Relaxed surfaces of NiTa2S4 (P-3m1)

Miller indices refer to the conventional cell with roughly a = 3.4 Å, c = 12.3 Å. A slab's termination, or an adsorbate's site, needn't be the most stable one. Unless it was free, the lattice is the bulk crystal's, which may come from another functional.

A (0001) slab (4 Ni, 16 S and 8 Ta atoms), relaxed in r2SCAN+rVV10:
28
Lattice="3.3434 0 0 0 11.5319 0 0 0 23.9204" pbc="T T F"
S 1.672 0.928 7.452
S 0 3.822 7.457
S 1.672 6.694 7.452
S 0 9.588 7.457
Ta 1.672 2.841 8.987
Ta 0 5.755 9.001
Ta 1.672 8.607 8.987
Ta 0 11.521 9.001
S 0 3.818 10.547
S 0 9.584 10.547
S 1.672 0.926 10.591
S 1.672 6.691 10.591
Ni 1.672 2.887 11.938
Ni 1.672 8.653 11.938
Ni 0 5.659 11.982
Ni 0 11.425 11.982
S 0 1.855 13.329
S 0 7.621 13.329
S 1.672 4.728 13.373
S 1.672 10.494 13.373
Ta 1.672 2.792 14.919
Ta 0 5.706 14.934
Ta 1.672 8.558 14.919
Ta 0 11.472 14.934
S 0 1.852 16.468
S 1.672 4.724 16.463
S 0 7.618 16.468
S 1.672 10.49 16.463
